Relaxed structures: P4/mbm YB4(100) on Pbam Pb3O4(110)

3 cells of YB4(100) on 2 of Pb3O4(110), with [010] along [001]; the film is strained by −0.3% and −3.1% in the plane and +0.6% along its normal. The learned potential PET-MAD placed the film on the substrate, for up to three pairs of terminations. DFT then relaxed up to 6 Å on each side of the interface, with the rest of the substrate held and the rest of the film rigid, and the same atoms of each slab alone.

The interface (96 B, 64 O, 48 Pb and 24 Y atoms), relaxed in r2SCAN+rVV10:
232
Lattice="6.878 0 0 0 12.0012 0 0 0 50.4" pbc="T T F"
O 3.436 10.559 7.258
O 6.875 10.559 7.258
Pb 1.721 3.037 7.394
Pb 5.16 3.037 7.394
Pb 1.718 9.082 7.475
Pb 5.157 9.082 7.475
O 1.721 5.42 7.752
O 5.16 5.42 7.752
O 1.72 1.005 8.723
O 5.159 1.005 8.723
O 0.003 3.388 8.852
O 3.442 3.388 8.852
Pb 0.001 5.602 9.092
Pb 3.44 5.602 9.092
Pb 3.438 11.629 9.083
Pb 6.877 11.629 9.083
O 0 7.763 9.364
O 3.439 7.763 9.364
O 1.717 10.24 9.51
O 5.156 10.24 9.51
O 1.72 5.706 10.544
O 5.159 5.706 10.544
Pb 1.72 2.165 10.872
Pb 5.159 2.165 10.872
Pb 1.719 8.104 10.919
Pb 5.158 8.104 10.919
O 0.001 0.591 11.018
O 3.44 0.591 11.018
O 0 6.723 12.818
O 3.439 6.723 12.818
Pb 1.72 11.207 12.936
Pb 5.159 11.207 12.936
Pb 1.72 5.146 13.023
Pb 5.159 5.146 13.023
O 1.72 1.618 13.317
O 5.159 1.618 13.317
O 1.72 9.086 14.328
O 5.159 9.086 14.328
O 0 11.577 14.482
O 3.439 11.577 14.482
Pb 0 1.723 14.735
Pb 3.439 1.723 14.735
Pb 0 7.724 14.735
Pb 3.439 7.724 14.735
O 0 3.872 14.987
O 3.439 3.872 14.987
O 1.72 6.362 15.141
O 5.159 6.362 15.141
O 1.72 1.829 16.152
O 5.159 1.829 16.152
Pb 1.72 10.302 16.446
Pb 5.159 10.302 16.446
Pb 1.72 4.242 16.533
Pb 5.159 4.242 16.533
O 0 8.726 16.652
O 3.439 8.726 16.652
O 0 2.861 18.424
O 3.439 2.861 18.424
Pb 1.72 7.345 18.543
Pb 5.159 7.345 18.543
Pb 1.72 1.284 18.629
Pb 5.159 1.284 18.629
O 1.72 9.757 18.924
O 5.159 9.757 18.924
O 1.72 5.224 19.934
O 5.159 5.224 19.934
O 0 7.715 20.089
O 3.439 7.715 20.089
Pb 0 3.862 20.341
Pb 3.439 3.862 20.341
Pb 0 9.863 20.341
Pb 3.439 9.863 20.341
O 0 0.009 20.594
O 3.439 0.009 20.594
O 1.72 2.5 20.748
O 5.159 2.5 20.748
O 1.72 9.968 21.759
O 5.159 9.968 21.759
Pb 1.72 0.38 22.14
Pb 5.159 0.38 22.14
Pb 1.72 6.44 22.053
Pb 5.159 6.44 22.053
O 0 4.864 22.258
O 3.439 4.864 22.258
O 0.068 10.911 23.94
O 3.499 10.993 24.004
Pb 1.629 3.495 24.142
Pb 4.933 3.507 24.07
Pb 1.796 9.377 24.156
Pb 5.217 9.361 24.192
O 1.645 5.755 24.718
O 4.983 5.745 24.762
O 5.249 1.281 25.38
O 6.686 3.642 25.444
O 1.735 1.362 25.593
Pb 0.057 11.99 25.831
Pb 3.545 11.954 25.911
O 3.332 3.503 25.962
Pb 6.777 5.83 26.013
O 0.025 8.068 26.082
O 1.75 10.65 26.236
O 5.3 10.598 26.274
Pb 3.29 5.817 26.446
O 3.511 8.43 26.351
Pb 5.257 2.642 27.369
Pb 1.954 2.505 27.546
O 1.094 4.623 27.583
Pb 5.24 8.662 27.602
Pb 1.753 8.832 27.598
O 3.669 1 27.71
O 0.043 1.003 27.772
O 5.73 6.154 27.922
Y 0.064 5.1 29.413
Y 0.008 0.514 29.872
B 2.022 2.679 29.904
B 1.923 6.827 29.96
B 1.881 10.643 29.989
Y 0.078 8.766 30.102
B 5.112 10.672 30.743
B 3.496 2.699 30.783
B 5.112 2.677 30.774
B 3.461 6.756 30.816
B 3.48 10.685 30.804
B 5.064 6.792 30.883
B 2.256 3.921 31.031
B 2.266 1.495 31.084
B 2.262 5.541 31.071
B 2.276 11.88 31.111
B 2.257 7.916 31.227
B 2.27 9.526 31.228
B 1.042 2.707 31.356
B 1.065 6.715 31.501
B 1.057 10.712 31.562
B 6.334 2.687 31.815
B 6.328 6.72 31.861
B 6.296 10.697 31.898
B 2.513 2.72 32.322
B 2.53 6.682 32.424
B 2.525 10.736 32.446
Y 4.424 0.649 32.467
Y 4.429 4.702 32.45
Y 4.417 8.774 32.516
Y 1.032 0.704 33.448
Y 1.024 4.711 33.422
B 6.009 2.703 33.513
B 5.991 6.701 33.535
Y 1.046 8.716 33.497
B 5.999 10.705 33.558
B 2.853 2.726 34.07
B 2.873 6.679 34.119
B 2.882 10.735 34.13
B 4.492 2.706 34.459
B 4.5 6.697 34.494
B 4.504 10.712 34.511
B 5.716 1.516 34.747
B 5.716 3.89 34.744
B 5.723 5.51 34.751
B 5.717 7.892 34.76
B 5.725 9.513 34.774
B 5.725 11.897 34.766
B 0.063 2.706 35.043
B 0.064 6.705 35.05
B 0.067 10.712 35.054
B 1.697 2.728 35.389
B 1.697 6.728 35.389
B 1.697 10.729 35.389
B 5.463 2.696 36.008
B 5.463 6.697 36.008
B 5.463 10.697 36.008
Y 3.532 0.707 36.06
Y 3.532 4.707 36.06
Y 3.532 8.707 36.06
Y 0.092 0.708 37.022
Y 0.092 4.708 37.022
Y 0.092 8.709 37.022
B 2.024 2.696 37.073
B 2.024 6.696 37.073
B 2.024 10.697 37.073
B 5.138 2.725 37.693
B 5.138 6.726 37.693
B 5.138 10.726 37.693
B 3.501 2.715 38.048
B 3.501 6.715 38.048
B 3.501 10.716 38.048
B 2.283 1.513 38.322
B 2.279 3.899 38.324
B 2.283 5.513 38.322
B 2.279 7.899 38.324
B 2.283 9.514 38.322
B 2.279 11.9 38.324
B 1.062 2.705 38.59
B 1.062 6.705 38.59
B 1.062 10.706 38.59
B 6.313 2.709 38.978
B 6.313 6.71 38.978
B 6.313 10.71 38.978
B 2.538 2.707 39.549
B 2.538 6.708 39.549
B 2.538 10.708 39.549
Y 4.479 0.712 39.649
Y 4.479 4.713 39.649
Y 4.479 8.713 39.649
Y 0.966 0.707 40.626
Y 0.966 4.707 40.626
Y 0.966 8.708 40.626
B 5.952 2.708 40.661
B 5.952 6.709 40.661
B 5.952 10.709 40.661
B 2.844 2.711 41.239
B 2.844 6.711 41.239
B 2.844 10.712 41.239
B 4.478 2.707 41.554
B 4.478 6.707 41.554
B 4.478 10.708 41.554
B 5.696 1.52 41.951
B 5.698 3.895 41.953
B 5.696 5.52 41.951
B 5.698 7.895 41.953
B 5.696 9.521 41.951
B 5.698 11.896 41.953
B 0.018 2.707 42.327
B 0.018 6.708 42.327
B 0.018 10.708 42.327
B 1.658 2.708 42.364
B 1.658 6.709 42.364
B 1.658 10.709 42.364
Y 3.515 0.71 43.131
B 5.287 2.708 43.133
Y 3.515 4.71 43.131
B 5.287 6.708 43.133
Y 3.515 8.71 43.131
B 5.287 10.708 43.133

The strained slab of P4/mbm YB4(100) alone (96 B and 24 Y atoms), relaxed in r2SCAN+rVV10:
120
Lattice="6.878 0 0 0 12.0012 0 0 0 26.88" pbc="T T F"
Y 0.109 0.694 6.823
B 1.818 2.695 6.826
Y 0.109 4.694 6.823
B 1.818 6.695 6.826
Y 0.109 8.694 6.823
B 1.818 10.695 6.826
B 3.43 2.694 7.652
B 5.056 2.694 7.66
B 3.43 6.695 7.652
B 5.056 6.695 7.66
B 3.43 10.695 7.652
B 5.056 10.695 7.66
B 2.226 1.509 8.019
B 2.226 3.88 8.018
B 2.226 5.509 8.019
B 2.226 7.881 8.018
B 2.226 9.51 8.019
B 2.226 11.881 8.018
B 1.02 2.695 8.412
B 1.02 6.695 8.412
B 1.02 10.696 8.412
B 6.273 2.694 8.752
B 6.273 6.694 8.752
B 6.273 10.695 8.752
B 2.485 2.695 9.308
B 2.485 6.696 9.308
B 2.485 10.696 9.308
Y 4.388 0.693 9.354
Y 4.388 4.694 9.354
Y 4.388 8.694 9.354
Y 1.012 0.696 10.357
B 5.966 2.691 10.432
Y 1.012 4.696 10.357
B 5.966 6.692 10.432
Y 1.012 8.697 10.357
B 5.966 10.692 10.432
B 2.85 2.697 11.006
B 2.851 6.698 11.006
B 2.85 10.698 11.006
B 4.474 2.692 11.394
B 4.474 6.693 11.394
B 4.474 10.693 11.394
B 5.695 1.501 11.653
B 5.693 3.879 11.654
B 5.695 5.501 11.653
B 5.693 7.88 11.654
B 5.695 9.502 11.653
B 5.693 11.88 11.654
B 0.04 2.695 11.942
B 0.04 6.696 11.942
B 0.04 10.696 11.942
B 1.673 2.715 12.287
B 1.673 6.715 12.287
B 1.673 10.716 12.287
B 5.44 2.684 12.907
B 5.44 6.684 12.907
B 5.44 10.685 12.907
Y 3.509 0.694 12.959
Y 3.509 4.694 12.959
Y 3.509 8.695 12.959
Y 0.068 0.695 13.92
Y 0.068 4.696 13.92
Y 0.068 8.696 13.92
B 2 2.683 13.972
B 2 6.684 13.972
B 2 10.684 13.972
B 5.114 2.713 14.592
B 5.114 6.713 14.592
B 5.114 10.714 14.592
B 3.478 2.703 14.947
B 3.478 6.703 14.947
B 3.478 10.703 14.947
B 2.259 1.5 15.221
B 2.256 3.886 15.223
B 2.259 5.501 15.221
B 2.256 7.887 15.223
B 2.259 9.501 15.221
B 2.256 11.887 15.223
B 1.039 2.692 15.489
B 1.039 6.693 15.489
B 1.039 10.693 15.489
B 6.289 2.697 15.877
B 6.289 6.697 15.877
B 6.289 10.697 15.877
B 2.515 2.695 16.448
B 2.515 6.695 16.448
B 2.515 10.695 16.448
Y 4.455 0.7 16.548
Y 4.455 4.7 16.548
Y 4.455 8.7 16.548
Y 0.943 0.694 17.524
Y 0.943 4.695 17.524
Y 0.943 8.695 17.524
B 5.928 2.696 17.559
B 5.928 6.696 17.559
B 5.928 10.697 17.559
B 2.82 2.698 18.138
B 2.82 6.699 18.138
B 2.82 10.699 18.138
B 4.455 2.694 18.453
B 4.455 6.695 18.453
B 4.455 10.695 18.453
B 5.672 1.507 18.85
B 5.672 5.508 18.85
B 5.672 9.508 18.85
B 5.674 3.882 18.852
B 5.674 7.883 18.852
B 5.674 11.883 18.852
B 6.872 2.695 19.226
B 6.872 6.695 19.226
B 6.872 10.695 19.226
B 1.634 2.696 19.262
B 1.634 6.696 19.262
B 1.634 10.697 19.262
Y 3.491 0.697 20.029
B 5.263 2.695 20.032
Y 3.491 4.697 20.029
B 5.263 6.695 20.032
Y 3.491 8.698 20.029
B 5.263 10.696 20.032
